Relaxed structures from a DFT study of the reaction Si-N + HCl → Si-Cl + H-N of one molecule with one Si-N bond in amorphous SiOCN with 11% H (modelled as Si40O40N18C10H14)

They can include metastable forms, forms that only their symmetry keeps from distorting, and reference structures, such as a clean host or a free molecule. Many lattices were held, and may come from another functional. Learned potentials proposed many of the starting structures, and made any amorphous part.

A cell of the film with the gas or its products, at a minimum along the reaction's path (10 C, 1 Cl, 15 H, 18 N, 40 O and 40 Si atoms), relaxed in r2SCAN+rVV10:
124
Lattice="11.6475 0.0188 0.1176 0.0186 11.5256 -0.0268 0.1177 -0.0266 11.4698" pbc="T T T"
O 0.147 4.08 0.313
H 6.188 3.084 0.353
Si 7.433 4.993 0.401
N 4.091 5.74 0.369
Si 5.242 7.039 0.592
C 9.309 5.056 0.714
O 11.604 6.87 0.707
Si 8.053 7.762 0.73
O 7.463 9.265 0.704
O 0.082 0.74 0.867
Si 10.343 3.519 0.926
N 6.852 6.527 0.985
H 3.739 8.873 1.02
Si 8.112 10.752 0.971
N 6.588 3.631 1.125
Si 11.246 10.753 1.267
C 4.447 8.328 1.651
Si 3.42 5.072 1.822
O 1.806 5.206 1.789
N 9.649 10.435 1.815
Si 0.725 6.435 2.008
H 5.184 9.069 1.971
O 7.214 0.007 2.107
O 4.016 3.589 2.125
N 9.058 7.6 2.09
O 0.716 10.219 2.167
Si 9.39 5.937 2.366
Si 5.596 3.296 2.524
H 11.318 2.143 2.723
C 10.588 2.961 2.744
N 1.711 7.71 2.768
Si 9.521 9.05 2.867
Si 3.465 7.617 3.035
O 5.672 1.772 3.093
H 9.652 2.521 3.123
O 3.868 6.029 3.05
O 8.289 5.119 3.249
C 10.98 5.925 3.236
Si 0.86 9.11 3.318
Si 6.406 0.35 3.473
O 5.367 10.625 3.671
O 5.929 4.315 3.75
N 10.903 8.687 3.797
O 8.274 9.256 3.896
Si 11.103 4.276 4.027
H 1.815 3.929 4.338
Si 7.045 5.345 4.264
O 6.696 6.947 4.284
N 3.899 8.281 4.548
O 1.584 9.89 4.531
Si 10.686 7.174 4.599
H 8.494 0.284 4.75
N 0.953 4.227 4.788
Si 7.732 8.089 4.91
Si 4.949 9.634 4.907
C 7.457 0.514 5.034
O 10.075 4.403 5.321
H 7.446 1.565 5.363
N 9.124 7.044 5.379
O 0.196 6.846 5.559
O 7.525 4.936 5.781
O 2.645 6.07 5.825
Si 1.119 5.54 5.895
C 6.586 9.189 5.927
Si 3.351 7.507 6.033
Si 2.227 10.127 5.979
N 3.915 10.513 5.976
Si 9.062 5.403 6.117
Cl 10.424 9.882 6.32
Si 7.061 10.995 6.517
O 1.426 11.365 6.717
O 4.733 7.175 6.782
N 2.323 8.62 6.901
O 5.734 0.181 7.301
Si 5.948 8.129 7.281
H 3.627 1.981 7.391
O 0.673 5.17 7.405
H 10.145 9.872 7.59
Si 4.526 10.676 7.585
N 9.546 5.2 7.753
O 8.077 11.035 7.787
H 2.26 3.007 7.874
C 2.834 2.111 8.142
O 6.867 7.017 8.095
Si 1.811 0.537 8.196
N 5.294 9.288 8.333
H 8.92 5.668 8.414
Si 11.074 4.944 8.528
Si 2.287 9.078 8.557
C 3.077 10.805 8.73
O 9.501 1.411 8.887
O 0.721 9.217 8.946
O 4.679 5.711 9.065
Si 8.811 11.47 9.15
N 11.566 3.452 9.307
O 9.95 10.285 9.252
Si 6.191 6.289 9.406
C 0.433 0.556 9.534
H 7.283 4.244 9.583
O 3.167 8.188 9.62
Si 10.767 1.984 9.737
O 11.062 5.994 9.785
Si 4.733 8.732 9.831
Si 11.476 10.358 9.803
Si 3.512 2.29 9.877
O 2.22 4.918 10.062
N 7.166 5.083 10.153
O 4.438 3.54 10.25
Si 3.844 5.055 10.294
O 4.458 1.048 10.351
Si 3.713 11.147 10.411
Si 1.127 3.766 10.454
N 5.747 7.567 10.47
H 6.895 11.309 10.673
C 7.929 0.092 10.83
N 2.077 2.386 10.876
O 4.736 10 10.867
H 7.892 1.166 11.05
O 9.239 7.473 10.963
Si 1.31 0.883 11.149
Si 10.434 6.348 11.236
O 10.123 2.317 11.255
O 11.481 9.914 11.348
O 2.486 11.303 11.459

A cell of the film with the gas or its products, at a minimum along the reaction's path (10 C, 1 Cl, 15 H, 18 N, 40 O and 40 Si atoms), relaxed in r2SCAN+rVV10:
124
Lattice="11.6475 0.0188 0.1176 0.0186 11.5256 -0.0268 0.1177 -0.0266 11.4698" pbc="T T T"
O 2.454 11.318 0.037
H 6.225 3.147 0.428
O 0.176 4.039 0.41
Si 7.443 5.072 0.399
N 4.123 5.815 0.411
Si 5.27 7.122 0.591
O 7.499 9.336 0.62
O 11.62 6.887 0.673
Si 8.083 7.834 0.691
C 9.309 5.098 0.758
O 0.12 0.822 0.873
Si 8.098 10.847 0.873
Si 10.332 3.545 0.976
N 6.878 6.611 0.995
H 3.735 8.935 0.965
N 6.599 3.745 1.175
Si 11.241 10.847 1.254
C 4.443 8.423 1.623
O 1.823 5.314 1.823
N 9.628 10.581 1.762
Si 3.44 5.185 1.875
H 5.158 9.191 1.93
O 7.146 0.106 1.974
Si 0.727 6.536 1.999
N 9.072 7.708 2.075
O 4.048 3.724 2.231
O 0.732 10.364 2.16
Si 9.386 6.04 2.368
Si 5.635 3.424 2.591
C 10.524 3.052 2.82
N 1.681 7.841 2.758
Si 9.473 9.205 2.816
H 11.244 2.224 2.861
Si 3.441 7.749 3.015
O 5.692 1.878 3.092
O 3.858 6.167 3.092
H 9.57 2.65 3.197
C 10.972 6.054 3.231
O 8.348 5.261 3.349
Si 0.844 9.26 3.312
Si 6.4 0.43 3.389
O 8.067 9.481 3.63
O 5.311 10.752 3.626
N 10.871 8.89 3.773
O 6.023 4.389 3.854
Si 11.052 4.414 4.06
H 1.761 4.142 4.349
O 6.657 7.024 4.267
Si 7.119 5.454 4.372
Si 10.649 7.35 4.521
N 3.836 8.433 4.528
O 1.536 10.021 4.56
H 8.499 0.366 4.681
Si 7.584 8.328 4.697
N 0.887 4.351 4.825
Si 4.881 9.788 4.877
C 7.457 0.584 4.954
N 9.058 7.566 5.185
H 7.43 1.638 5.273
O 10.047 4.599 5.368
O 11.711 7.004 5.695
O 7.586 5.065 5.915
Si 0.985 5.666 5.945
O 2.51 6.21 5.853
C 6.52 9.304 5.85
Si 3.287 7.615 5.999
Si 2.208 10.251 5.998
N 3.891 10.672 5.978
H 9.257 7.872 6.144
Si 7.074 11.073 6.451
Si 9.082 5.073 6.576
O 4.68 7.24 6.702
O 1.372 11.437 6.782
N 2.319 8.741 6.894
Si 5.907 8.176 7.202
O 5.795 0.242 7.319
O 0.52 5.207 7.427
H 3.677 2.014 7.462
Si 4.553 10.758 7.582
O 8.233 11.078 7.599
H 9.511 3.102 7.83
Cl 9.5 6.773 7.76
H 2.334 3.068 7.939
N 9.553 4.118 7.928
O 6.758 7.051 8.037
C 2.883 2.159 8.21
Si 1.834 0.594 8.255
N 5.311 9.341 8.279
Si 11.064 4.695 8.626
Si 2.332 9.138 8.566
C 3.117 10.864 8.747
O 9.636 1.389 8.874
O 0.783 9.199 9.004
Si 8.91 11.437 9.032
O 4.679 5.732 9.102
O 10.031 10.27 9.176
N 11.746 3.33 9.409
Si 6.201 6.322 9.388
H 7.767 4.574 9.514
C 0.505 0.533 9.613
O 3.226 8.226 9.59
Si 10.848 1.926 9.838
O 11.02 5.789 9.844
Si 4.788 8.772 9.791
Si 11.511 10.344 9.812
Si 3.586 2.322 9.946
N 7.23 5.173 10.147
O 2.254 4.921 10.165
O 4.494 3.578 10.335
O 4.536 1.071 10.38
Si 3.88 5.086 10.355
Si 3.779 11.178 10.427
N 5.779 7.607 10.455
H 6.928 11.247 10.497
Si 1.206 3.737 10.579
C 7.937 0.095 10.672
H 7.829 1.177 10.821
O 4.82 10.032 10.831
N 2.183 2.38 10.986
O 9.286 7.498 10.95
Si 1.403 0.881 11.207
Si 10.433 6.334 11.24
O 10.101 2.346 11.29
O 11.476 9.945 11.374

A cell of the film after the reaction (10 C, 1 Cl, 15 H, 18 N, 40 O and 40 Si atoms), relaxed in r2SCAN+rVV10:
124
Lattice="11.6475 0.0188 0.1176 0.0186 11.5256 -0.0268 0.1177 -0.0266 11.4698" pbc="T T T"
O 2.448 11.313 0.026
H 6.226 3.132 0.419
O 0.17 4.032 0.395
Si 7.437 5.062 0.386
N 4.119 5.805 0.397
Si 5.265 7.113 0.579
O 7.495 9.328 0.605
C 9.304 5.09 0.743
O 11.614 6.879 0.656
Si 8.079 7.826 0.676
O 0.114 0.818 0.861
Si 8.091 10.84 0.862
Si 10.326 3.538 0.962
N 6.874 6.602 0.979
H 3.755 8.95 0.966
N 6.598 3.733 1.165
Si 11.235 10.843 1.244
C 4.449 8.413 1.619
O 1.817 5.307 1.806
N 9.622 10.575 1.751
Si 3.434 5.176 1.861
H 5.178 9.162 1.939
O 7.137 0.094 1.964
Si 0.721 6.529 1.983
N 9.066 7.701 2.061
O 4.043 3.715 2.217
O 0.725 10.363 2.153
Si 9.381 6.033 2.353
Si 5.629 3.414 2.579
N 1.677 7.835 2.741
H 11.236 2.215 2.849
C 10.517 3.044 2.807
Si 9.468 9.197 2.802
Si 3.436 7.74 3.003
O 5.684 1.868 3.08
O 3.85 6.157 3.08
H 9.563 2.645 3.184
C 10.968 6.046 3.215
O 8.343 5.255 3.334
Si 0.839 9.252 3.298
Si 6.391 0.42 3.378
O 8.065 9.473 3.621
O 5.304 10.742 3.615
O 6.017 4.38 3.84
N 10.867 8.881 3.759
Si 11.047 4.407 4.045
H 1.756 4.129 4.338
O 6.654 7.017 4.255
Si 7.114 5.445 4.358
Si 10.645 7.34 4.506
N 3.83 8.423 4.517
O 1.532 10.01 4.548
H 8.492 0.361 4.67
Si 7.58 8.319 4.687
N 0.882 4.342 4.812
C 7.448 0.577 4.943
Si 4.874 9.778 4.867
N 9.055 7.556 5.174
H 7.42 1.631 5.262
O 10.041 4.595 5.352
O 11.707 6.994 5.68
O 2.506 6.199 5.841
C 6.515 9.296 5.84
O 7.581 5.055 5.9
Si 0.98 5.657 5.932
Si 3.281 7.606 5.988
Si 2.201 10.24 5.987
N 3.884 10.662 5.967
H 9.257 7.865 6.131
Si 7.067 11.065 6.44
Si 9.078 5.07 6.561
O 4.674 7.232 6.691
O 1.362 11.425 6.77
N 2.312 8.731 6.884
Si 5.902 8.168 7.192
O 5.787 0.233 7.308
H 3.668 2.001 7.446
O 0.519 5.201 7.415
Si 4.545 10.75 7.57
O 8.226 11.072 7.589
Cl 9.492 6.768 7.749
H 9.515 3.096 7.802
H 2.328 3.059 7.92
N 9.553 4.112 7.909
O 6.753 7.044 8.027
Si 1.826 0.585 8.241
C 2.874 2.149 8.193
N 5.304 9.333 8.268
Si 11.061 4.687 8.611
Si 2.323 9.128 8.555
C 3.109 10.855 8.735
O 9.629 1.382 8.862
O 0.775 9.192 8.993
Si 8.903 11.432 9.022
O 4.67 5.729 9.087
O 10.023 10.264 9.17
N 11.742 3.322 9.395
Si 6.192 6.315 9.376
H 7.719 4.534 9.505
C 0.498 0.526 9.6
O 3.218 8.219 9.581
Si 10.841 1.92 9.824
O 11.016 5.782 9.827
Si 4.78 8.764 9.78
Si 11.504 10.337 9.803
Si 3.578 2.314 9.928
N 7.214 5.161 10.136
O 2.248 4.914 10.152
O 4.488 3.57 10.314
Si 3.874 5.078 10.34
O 4.529 1.064 10.363
N 5.772 7.6 10.443
Si 3.771 11.17 10.414
H 6.919 11.249 10.489
Si 1.201 3.73 10.565
C 7.93 0.092 10.663
H 7.829 1.174 10.814
O 4.811 10.025 10.82
O 9.281 7.489 10.934
N 2.178 2.373 10.971
Si 1.397 0.875 11.193
Si 10.428 6.324 11.224
O 10.094 2.339 11.277
O 11.473 9.939 11.365

A cell of the film with the gas or its products, at a minimum along the reaction's path (10 C, 1 Cl, 15 H, 18 N, 40 O and 40 Si atoms), relaxed in r2SCAN+rVV10:
124
Lattice="11.6475 0.0188 0.1176 0.0186 11.5256 -0.0268 0.1177 -0.0266 11.4698" pbc="T T T"
H 6.279 3.136 0.324
O 0.183 4.152 0.287
N 4.135 5.815 0.339
Si 7.479 5.085 0.366
Si 5.281 7.122 0.561
C 9.349 5.144 0.694
O 11.638 6.952 0.695
Si 8.093 7.845 0.713
O 7.483 9.337 0.673
O 0.107 0.803 0.826
Si 10.376 3.596 0.897
Si 8.145 10.825 0.894
N 6.891 6.609 0.964
H 3.726 8.91 0.955
N 6.637 3.721 1.088
Si 11.265 10.817 1.214
C 4.452 8.408 1.601
Si 3.449 5.17 1.791
O 1.839 5.295 1.759
N 9.669 10.515 1.777
H 5.161 9.184 1.9
O 7.23 0.099 2.009
Si 0.753 6.517 1.997
O 4.054 3.673 2.091
N 9.094 7.695 2.081
O 0.72 10.261 2.121
Si 9.424 6.028 2.347
Si 5.655 3.388 2.48
H 11.347 2.237 2.707
C 10.61 3.049 2.718
H 3.039 2.343 2.767
N 1.727 7.791 2.766
Si 9.552 9.152 2.857
O 5.701 1.857 3.023
O 3.903 6.119 3.018
Si 3.486 7.708 3.004
H 9.671 2.608 3.091
O 8.32 5.211 3.227
C 11.005 6.022 3.229
Si 0.875 9.197 3.311
Si 6.433 0.425 3.389
Cl 2.339 1.445 3.403
O 5.399 10.702 3.611
O 5.964 4.4 3.713
N 10.913 8.814 3.85
O 8.3 9.361 3.881
Si 11.113 4.363 4.011
Si 7.074 5.438 4.235
O 6.726 7.038 4.236
H 1.741 3.733 4.545
N 3.933 8.373 4.512
O 1.613 9.983 4.51
Si 10.706 7.272 4.594
H 8.52 0.387 4.669
N 0.955 4.333 4.772
C 7.477 0.599 4.949
Si 7.75 8.18 4.874
Si 4.981 9.728 4.861
H 7.452 1.648 5.282
O 10.059 4.495 5.286
N 9.147 7.16 5.383
O 0.215 6.929 5.553
O 7.536 5.049 5.762
O 2.678 6.159 5.797
Si 1.152 5.63 5.879
C 6.607 9.275 5.881
N 3.962 10.614 5.942
Si 3.395 7.59 5.997
Si 2.276 10.213 5.95
Si 9.078 5.503 6.105
Si 7.107 11.077 6.438
O 4.778 7.254 6.742
O 1.424 11.409 6.703
N 2.377 8.706 6.865
Si 5.988 8.213 7.244
O 5.81 0.253 7.281
H 3.66 2.055 7.357
O 0.725 5.266 7.397
Si 4.584 10.763 7.553
O 8.225 11.109 7.608
N 9.584 5.294 7.734
H 2.291 3.079 7.844
C 2.866 2.181 8.108
O 6.905 7.098 8.057
Si 1.841 0.604 8.169
N 5.348 9.371 8.301
H 8.979 5.783 8.399
Si 11.117 5.025 8.507
Si 2.349 9.154 8.525
C 3.13 10.885 8.693
O 9.558 1.474 8.829
O 0.794 9.273 8.926
O 4.723 5.787 9.036
Si 8.906 11.497 9.023
O 10.028 10.329 9.126
N 11.605 3.526 9.278
Si 6.234 6.369 9.371
C 0.475 0.622 9.504
H 7.358 4.338 9.546
O 3.23 8.26 9.582
Si 10.804 2.051 9.702
Si 11.509 10.413 9.736
Si 3.545 2.363 9.847
O 11.1 6.07 9.768
Si 4.789 8.814 9.799
O 2.259 4.99 10.041
N 7.216 5.172 10.12
O 4.473 3.613 10.216
O 4.495 1.126 10.327
Si 3.884 5.129 10.262
Si 1.163 3.836 10.428
N 5.795 7.644 10.44
Si 3.755 11.222 10.381
H 6.959 11.287 10.544
C 7.982 0.106 10.706
O 4.785 10.08 10.834
H 7.903 1.184 10.896
N 2.113 2.455 10.852
O 9.281 7.557 10.949
Si 1.345 0.946 11.118
O 10.15 2.4 11.218
Si 10.475 6.431 11.216
O 11.482 9.985 11.293
O 2.524 11.368 11.425

A cell of the film after the reaction (10 C, 1 Cl, 15 H, 18 N, 40 O and 40 Si atoms), relaxed in r2SCAN+rVV10:
124
Lattice="11.6475 0.0188 0.1176 0.0186 11.5256 -0.0268 0.1177 -0.0266 11.4698" pbc="T T T"
H 5.953 3.329 0.284
O 0.141 4.148 0.289
Si 7.457 5.151 0.353
N 4.102 5.773 0.394
Si 5.203 7.127 0.595
C 9.297 5.141 0.701
O 11.56 6.963 0.691
O 0.085 0.825 0.836
Si 8.023 7.881 0.763
O 7.417 9.379 0.798
Si 10.345 3.598 0.906
N 6.582 3.639 1.046
N 6.826 6.622 0.991
H 3.688 8.966 0.954
Si 8.102 10.868 1.024
H 7.272 2.875 1.093
Cl 4.761 1.399 1.325
Si 11.261 10.835 1.258
C 4.391 8.446 1.613
O 1.769 5.346 1.77
N 9.663 10.494 1.794
Si 3.377 5.192 1.874
H 5.12 9.207 1.908
Si 0.686 6.557 2
N 9.047 7.686 2.102
O 7.353 0.196 2.221
O 0.686 10.351 2.223
O 3.876 3.725 2.293
Si 9.37 6.023 2.367
Si 5.4 3.133 2.602
H 11.342 2.257 2.693
C 10.586 3.052 2.723
N 1.655 7.837 2.763
Si 9.505 9.143 2.883
Si 3.414 7.769 3.018
H 9.669 2.58 3.111
O 3.815 6.191 3.059
O 8.268 5.171 3.209
C 10.954 6.029 3.237
Si 0.81 9.221 3.352
Si 6.572 0.44 3.639
O 6.002 1.985 3.633
O 5.853 4.432 3.575
O 5.477 10.742 3.737
N 10.854 8.813 3.882
O 8.235 9.325 3.889
Si 11.078 4.369 4.014
Si 6.973 5.383 4.176
O 6.67 7.001 4.212
H 1.783 4.024 4.333
N 3.882 8.401 4.533
Si 10.643 7.265 4.615
O 1.561 9.969 4.553
N 0.918 4.312 4.784
H 8.673 0.069 4.884
Si 7.679 8.136 4.874
Si 4.952 9.736 4.911
C 7.677 0.439 5.155
O 10.032 4.478 5.292
N 9.08 7.126 5.382
H 7.788 1.481 5.486
O 0.149 6.93 5.577
O 7.466 4.994 5.704
O 2.603 6.151 5.795
Si 1.08 5.623 5.895
C 6.564 9.214 5.924
Si 3.336 7.576 6
Si 2.221 10.194 5.986
N 3.897 10.62 5.963
Si 8.994 5.463 6.077
Si 7.105 10.967 6.573
O 4.714 7.198 6.737
O 1.332 11.383 6.708
N 2.322 8.677 6.885
O 5.776 0.196 7.303
H 3.495 2.077 7.26
Si 5.91 8.164 7.257
O 0.626 5.241 7.401
Si 4.515 10.745 7.567
N 9.482 5.265 7.72
H 2.095 3.055 7.76
O 8.116 10.919 7.836
C 2.725 2.201 8.035
O 6.831 7.068 8.087
Si 1.754 0.587 8.163
N 5.245 9.323 8.299
H 8.883 5.789 8.362
Si 11.01 5.011 8.506
Si 2.268 9.132 8.543
C 3.035 10.856 8.678
O 9.457 1.409 8.903
O 0.703 9.25 8.926
O 4.634 5.81 9.082
Si 8.812 11.441 9.191
N 11.5 3.519 9.292
Si 6.144 6.38 9.403
O 9.94 10.292 9.372
C 0.403 0.608 9.516
H 7.306 4.359 9.562
O 3.143 8.263 9.631
Si 10.724 2.025 9.724
Si 3.464 2.383 9.743
O 10.987 6.073 9.759
Si 4.707 8.816 9.818
Si 11.476 10.388 9.812
O 4.437 1.121 10.037
O 2.182 5.01 10.056
N 7.133 5.179 10.144
O 4.397 3.613 10.194
Si 3.805 5.127 10.303
Si 3.709 11.248 10.329
Si 1.097 3.835 10.413
N 5.721 7.655 10.477
H 6.854 11.351 10.714
N 2.059 2.462 10.794
O 4.739 10.114 10.809
C 7.887 0.14 10.853
H 7.841 1.225 10.999
O 9.186 7.573 10.979
Si 1.308 0.959 11.106
O 10.078 2.396 11.249
Si 10.396 6.452 11.217
O 11.589 9.966 11.37
O 2.508 11.409 11.401

A cell of the film with the gas or its products, at a minimum along the reaction's path (10 C, 1 Cl, 15 H, 18 N, 40 O and 40 Si atoms), relaxed in r2SCAN+rVV10:
124
Lattice="11.8071 -0.0246 -0.1788 -0.0242 11.4162 0.0065 -0.1796 0.0069 11.4107" pbc="T T T"
O 5.917 7.749 -0.057
Si 10.084 10.138 -0.097
Si 5.222 6.244 -0.027
C 0.801 0.791 0.109
C 2.256 3.482 0.06
Si 9.041 7.579 0.267
Si 7.714 4.822 0.365
C 3.342 6.588 0.35
Si 10.819 3.93 0.467
N 1.568 9.336 0.642
C 4.301 9.619 0.644
H 3.845 10.603 0.559
O 4.032 1.286 0.785
Si 1.307 2.339 1.14
N 6.128 5.144 1.07
Si 2.986 8.417 1.129
Si 2.664 5.111 1.321
H 5.156 9.674 1.329
C 9.21 4.327 1.355
N 10.885 10.017 1.42
Si 0.736 10.665 1.384
O -0.028 3.119 1.71
H 9.052 3.382 1.893
N 9.214 7.694 1.958
H 9.343 5.108 2.117
Si 3.9 1.67 2.349
O 2.348 2.24 2.426
Si 5.426 4.263 2.417
O 3.888 4.768 2.372
H 0.355 5.403 2.393
H 8.376 7.83 2.519
Si 10.504 8.718 2.49
O 5.184 2.634 2.553
C 1.4 5.528 2.669
O 2.749 8.086 2.703
O 0.063 7.925 2.89
O 1.328 11.071 2.851
Si 1.477 7.262 3.305
O 3.845 0.451 3.409
H 1.611 4.792 3.456
H 8.464 1.881 3.583
N 6.428 4.447 3.764
O 9.931 9.208 3.93
H 6.733 5.397 3.973
Si 2.389 0.046 4.085
H 9.363 3.316 4.072
C 8.686 2.534 4.443
H 1.629 2.285 4.549
O 10.399 0.238 4.795
O 1.602 7.555 4.909
O 2.613 10.077 4.914
Si 7.111 3.402 4.977
C 1.701 1.392 5.181
Si 10.472 10.079 5.167
H 0.661 1.095 5.353
Si 9.611 1.433 5.605
Si 1.635 9.015 5.633
O 6.093 2.354 5.704
O 0.169 9.682 5.675
H 8.916 7.641 5.798
O 7.496 4.513 6.059
H 0.749 6.325 6.167
N 8.131 7.139 6.205
O 9.538 9.727 6.45
O 8.497 0.635 6.491
O 10.767 2.129 6.534
O 9.969 5.044 6.621
Si 2.384 1.946 6.837
Si 8.436 5.547 6.803
O 3.937 1.542 6.92
N 0.772 5.649 6.922
N 6.821 9.774 6.923
O 2.446 3.57 7.035
O 5.609 7.343 7.119
O 2.083 8.715 7.134
Si 5.462 1.99 7.155
O 3.578 5.93 7.249
Si 7.053 8.076 7.159
Si 8.341 10.59 7.152
Si 2.237 5.081 7.569
Si 11.23 5.133 7.641
O 4.078 10.308 7.757
O 6.083 0.676 7.873
Si 11.584 2.092 7.945
Si 5.657 10.538 8.037
N 1.311 1.331 8.078
O 5.638 3.253 8.159
Si 4.603 6.727 8.242
Cl 8.507 2.486 8.407
O 7.981 5.428 8.352
Si 2.891 9.364 8.363
N 0.001 3.73 8.709
O 10.705 6.218 8.762
N 7.574 7.948 8.818
O 8.505 10.527 8.772
O 10.894 1.062 9.002
N 2.12 5.304 9.299
C 3.712 8.014 9.286
Si 7.301 6.407 9.447
N 1.792 10.228 9.4
H 8.255 3.208 9.461
Si 1.682 0.522 9.612
Si 5.764 3.952 9.604
C 5.513 5.761 9.579
Si 7.646 9.435 9.654
N 5.98 9.954 9.651
O 3.136 1.24 9.835
Si 1.016 4.251 10.113
Si 2.455 6.834 10.064
N 0.9 7.584 10.08
Si 11.334 6.567 10.216
O 11.08 9.803 10.193
Si 0.797 9.246 10.441
O 7.176 3.797 10.52
Si 4.888 8.929 10.532
Si 10.733 1.23 10.605
O 4.726 3.209 10.582
O 10.249 2.757 10.836
Si 3.471 2.327 10.984
N 8.006 6.291 11.003
O 9.527 0.286 11.119
N 8.501 9.181 11.104
N -0.153 5.082 11.156
O 10.415 7.39 11.234

A cell of the film after the reaction (10 C, 1 Cl, 15 H, 18 N, 40 O and 40 Si atoms), relaxed in r2SCAN+rVV10:
124
Lattice="11.8071 -0.0246 -0.1788 -0.0242 11.4162 0.0065 -0.1796 0.0069 11.4107" pbc="T T T"
O 10.571 7.374 -0.119
O 5.9 7.736 -0.056
Si 5.221 6.222 -0.038
Si 10.047 10.12 -0.036
C 2.266 3.461 0.085
C 0.777 0.768 0.17
Si 7.715 4.778 0.311
Si 8.999 7.561 0.276
C 3.329 6.573 0.361
Si 10.821 3.912 0.512
H 3.829 10.591 0.583
N 1.551 9.328 0.66
C 4.285 9.607 0.667
O 4.048 1.281 0.772
N 6.127 5.113 1.04
Si 2.968 8.408 1.147
Si 1.307 2.314 1.17
C 9.194 4.3 1.346
Si 2.673 5.102 1.351
H 5.141 9.66 1.352
Si 0.714 10.642 1.426
N 10.859 9.981 1.477
O -0.016 3.118 1.751
H 9.02 3.352 1.875
N 9.158 7.666 1.97
H 9.302 5.078 2.116
Si 3.915 1.646 2.342
O 2.365 2.219 2.437
Si 5.44 4.243 2.396
O 3.904 4.754 2.377
O 5.196 2.614 2.544
H 0.377 5.319 2.485
H 8.322 7.816 2.53
Si 10.476 8.65 2.512
C 1.425 5.491 2.721
O 2.725 8.069 2.719
O 0.034 7.838 2.847
O 1.323 11.049 2.883
Si 1.456 7.239 3.318
O 3.852 0.423 3.399
H 8.413 1.84 3.527
H 1.694 4.771 3.505
N 6.425 4.438 3.745
H 9.319 3.27 4.022
H 6.735 5.385 3.956
O 9.941 9.053 3.995
Si 2.402 0.03 4.102
C 8.64 2.488 4.389
H 1.639 2.264 4.574
O 10.255 0.146 4.691
Si 7.091 3.374 4.948
O 1.538 7.568 4.918
O 2.615 10.057 4.928
C 1.713 1.368 5.203
Si 10.427 10.032 5.177
H 0.67 1.066 5.349
Si 9.556 1.377 5.543
H 8.752 7.659 5.627
Si 1.603 9.027 5.649
O 6.041 2.352 5.674
O 0.153 9.731 5.696
O 7.537 4.494 5.994
H 0.726 6.295 6.117
N 8.03 7.175 6.152
O 10.871 1.957 6.351
O 8.453 0.623 6.476
O 9.972 5.248 6.536
O 9.513 9.72 6.484
Si 8.388 5.593 6.741
Si 2.3 1.976 6.883
N 6.782 9.8 6.939
O 3.879 1.665 7.022
O 2.272 3.615 7.021
N 0.759 5.768 6.985
O 5.551 7.39 7.138
O 2.062 8.716 7.145
Si 5.445 2.017 7.151
Si 7.005 8.104 7.159
Si 8.31 10.599 7.167
O 3.574 5.917 7.262
Si 2.213 5.122 7.578
Si 11.168 5.292 7.61
O 4.038 10.334 7.785
O 6.043 0.697 7.878
Si 11.331 2.032 7.915
N 1.194 1.434 8.128
O 5.773 3.279 8.106
Si 5.622 10.56 8.056
Cl 9 2.79 8.229
O 7.926 5.481 8.279
Si 4.585 6.732 8.264
Si 2.852 9.382 8.381
N 11.623 3.753 8.604
O 10.641 6.25 8.817
N 7.551 7.967 8.812
O 8.471 10.551 8.792
O 10.909 0.938 9.07
H 10.738 3.729 9.156
N 2.084 5.306 9.306
C 3.676 8.02 9.305
Si 7.285 6.415 9.425
N 1.722 10.242 9.394
Si 1.581 0.546 9.61
Si 5.825 3.927 9.575
C 5.504 5.747 9.574
Si 7.62 9.445 9.664
N 5.949 9.961 9.667
O 3.061 1.211 9.844
Si 2.431 6.845 10.086
N 0.872 7.585 10.104
Si 1.05 4.274 10.19
O 11.041 9.792 10.25
Si 11.31 6.581 10.265
O 4.709 3.166 10.468
O 7.192 3.756 10.49
Si 4.867 8.926 10.549
Si 0.766 9.255 10.463
Si 10.722 1.182 10.666
O 10.323 2.743 10.846
Si 3.475 2.302 10.958
N 8.001 6.27 10.976
N 8.468 9.168 11.12
O 9.499 0.277 11.202
N -0.162 5.08 11.183
